Relaxed crystal structures

Pr5As2O10Cl (C2/m), relaxed in r2SCAN:
{"group": "C2/m", "cell": {"a": 12.607, "b": 5.738, "c": 9.162, "beta": 116.93}, "sites": [["Pr", "2a", 0, 0, 0], ["Pr", "4i", 0.2515, 0, 0.8687], ["Pr", "4i", 0.5023, 0, 0.2944], ["As", "4i", 0.2165, 0, 0.3901], ["O", "4i", 0.3574, 0, 0.3936], ["O", "8j", 0.1197, 0.2539, 0.9158], ["O", "8j", 0.143, 0.2322, 0.2485], ["Cl", "2c", 0, 0, 0.5]]}

CsPrO2 (P63/mmc), relaxed in r2SCAN:
{"group": "P6_3/mmc", "cell": {"a": 3.72, "c": 13.818}, "sites": [["Pr", "2a", 0, 0, 0], ["Cs", "2d", "1/3", "2/3", 0.75], ["O", "4f", "1/3", "2/3", 0.0863]]}

PrCuO2 (R-3m), relaxed in r2SCAN:
{"group": "R-3m", "cell": {"a": 3.795, "c": 17.016}, "sites": [["Cu", "3a", 0, 0, 0], ["Pr", "3b", 0, 0, 0.5], ["O", "6c", 0, 0, 0.1056]]}

BaPr2NiO5 (P4/mbm), relaxed in r2SCAN:
{"group": "P4/mbm", "cell": {"a": 6.785, "c": 5.708}, "sites": [["Ba", "2a", 0, 0, 0], ["Pr", "4h", 0.1731, 0.6731, 0.5], ["Ni", "2d", 0, 0.5, 0], ["O", "2b", 0, 0, 0.5], ["O", "8k", 0.3661, 0.8661, 0.2363]]}

Pr2TcO5 (I4/m), relaxed in r2SCAN:
{"group": "I4/m", "cell": {"a": 8.896, "c": 5.901}, "sites": [["Pr", "8h", 0.3967, 0.1834, 0], ["Tc", "4e", 0, 0, 0.1847], ["O", "16i", 0.1876, 0.0953, 0.2528], ["O", "4d", 0, 0.5, 0.25]]}

PrOI (P4/nmm), relaxed in r2SCAN:
{"group": "P4/nmm", "origin": 2, "cell": {"a": 4.121, "c": 9.594}, "sites": [["O", "2a", 0.75, 0.25, 0], ["Pr", "2c", 0.25, 0.25, 0.1229], ["I", "2c", 0.25, 0.25, 0.6788]]}

PrLuO2I2 (P4mm), relaxed in r2SCAN:
{"group": "P4mm", "cell": {"a": 3.983, "c": 9.572}, "sites": [["O", "2c", 0.5, 0, 0], ["Pr", "1a", 0, 0, 0.1306], ["I", "1b", 0.5, 0.5, 0.3322], ["Lu", "1b", 0.5, 0.5, 0.8954], ["I", "1a", 0, 0, 0.6967]]}

Pr7BiO8I8 (P4mm), relaxed in r2SCAN:
{"group": "P4mm", "cell": {"a": 8.211, "c": 9.602}, "sites": [["Bi", "1a", 0, 0, 0.1131], ["Pr", "1b", 0.5, 0.5, 0.125], ["Pr", "2c", 0.5, 0, 0.1267], ["Pr", "4d", 0.2507, 0.2507, 0.8758], ["O", "4e", 0.2444, 0, 0.0006], ["O", "4f", 0.2478, 0.5, -0.0008], ["I", "4d", 0.254, 0.254, 0.321], ["I", "1a", 0, 0, 0.6769], ["I", "1b", 0.5, 0.5, 0.6783], ["I", "2c", 0.5, 0, 0.6796]]}

LaPr2BiO4I4 (P4mm), relaxed in r2SCAN:
{"group": "P4mm", "cell": {"a": 5.803, "c": 9.574}, "sites": [["Bi", "1a", 0, 0, 0.127], ["La", "1b", 0.5, 0.5, 0.1422], ["Pr", "2c", 0.5, 0, 0.8857], ["O", "4d", 0.2464, 0.2464, 0.011], ["I", "2c", 0.5, 0, 0.3342], ["I", "1a", 0, 0, 0.687], ["I", "1b", 0.5, 0.5, 0.692]]}
